Relaxed point defects in Sc5RhPd3Cu (P4/nmm)

Each is one defect in a periodic cell, named by the atoms that it adds and removes. Nearby atoms may have rearranged, and its site needn't be the most stable one. Unless it was free, the lattice is the bulk crystal's, which may come from another functional.

One interstitial H atom (Cu8HPd24Rh8Sc40, net moment 5.1 μB), relaxed in r2SCAN with the lattice free:
81
Lattice="6.5051 0 0 6.5051 6.5051 0 -16.2629 -16.2628 33.1541" pbc="T T T"
Sc 4.064 0.812 1.175
Sc 7.317 0.82 1.17
Sc 4.064 4.063 1.175
Sc 7.317 4.056 1.17
Rh -0.813 -0.815 2.765
Rh 2.437 -0.815 2.765
Rh 2.452 2.438 2.796
Rh 5.677 2.438 2.796
Sc 0.812 0.811 4.336
Sc 4.064 0.807 4.345
Sc 7.317 4.065 4.336
Sc 10.569 4.068 4.345
Pd -0.811 -0.815 6.046
Pd 2.435 -0.815 6.046
Pd 2.437 2.438 6.054
Pd 5.691 2.438 6.054
Sc 0.812 -2.44 7.738
Sc 4.064 -2.439 7.74
Sc 0.812 0.81 7.738
Sc 4.064 0.81 7.74
Pd -4.067 -4.067 9.424
Pd -0.814 -4.067 9.424
Pd -0.815 -0.815 9.429
Pd 2.439 -0.815 9.429
Sc -2.441 -2.441 11.101
Sc 0.812 -2.441 11.101
Sc 0.812 0.811 11.101
Sc 4.064 0.811 11.101
Pd -0.813 -4.067 12.821
Pd 2.437 -4.067 12.821
Pd -0.815 -0.815 12.83
Pd 2.438 -0.815 12.83
Sc -5.693 -5.694 14.452
Sc -2.441 -5.693 14.451
Sc -2.441 -2.442 14.451
Sc 0.812 -2.441 14.452
Cu -7.319 -7.32 15.985
Cu -4.067 -7.32 15.985
Cu -4.067 -4.067 15.988
Cu -0.815 -4.067 15.988
Cu -5.693 -5.694 17.161
Cu -2.441 -5.693 17.158
Cu -2.441 -2.441 17.158
Cu 0.812 -2.441 17.161
Sc -7.32 -7.32 18.694
Sc -4.067 -7.32 18.694
Sc -4.066 -4.067 18.695
Sc -0.815 -4.067 18.695
Pd -5.693 -8.947 20.316
Pd -2.441 -8.945 20.325
Pd -5.693 -5.693 20.316
Pd -2.441 -5.695 20.325
Sc -10.572 -10.573 22.045
Sc -7.319 -10.573 22.045
Sc -7.319 -7.32 22.045
Sc -4.067 -7.32 22.045
Pd -8.946 -8.946 23.722
Pd -5.693 -8.947 23.716
Pd -5.693 -5.693 23.716
Pd -2.441 -5.694 23.722
Sc -7.318 -10.573 25.406
Sc -4.069 -10.573 25.406
Sc -7.319 -7.32 25.407
Sc -4.068 -7.32 25.407
Pd -12.199 -12.202 27.1
Pd -8.946 -12.199 27.092
Pd -8.946 -8.946 27.092
Pd -5.693 -8.943 27.1
Sc -13.824 -13.825 28.81
Sc -10.573 -13.825 28.81
Sc -7.315 -10.573 28.801
Sc -4.072 -10.573 28.801
Rh -8.946 -12.185 30.35
Rh -8.946 -8.96 30.35
Rh -12.199 -12.2 30.381
Rh -5.693 -8.945 30.381
Sc -10.564 -13.825 31.976
Sc -7.328 -13.825 31.976
Sc -10.571 -10.573 31.971
Sc -7.32 -10.573 31.971
H -8.946 -13.825 33.15
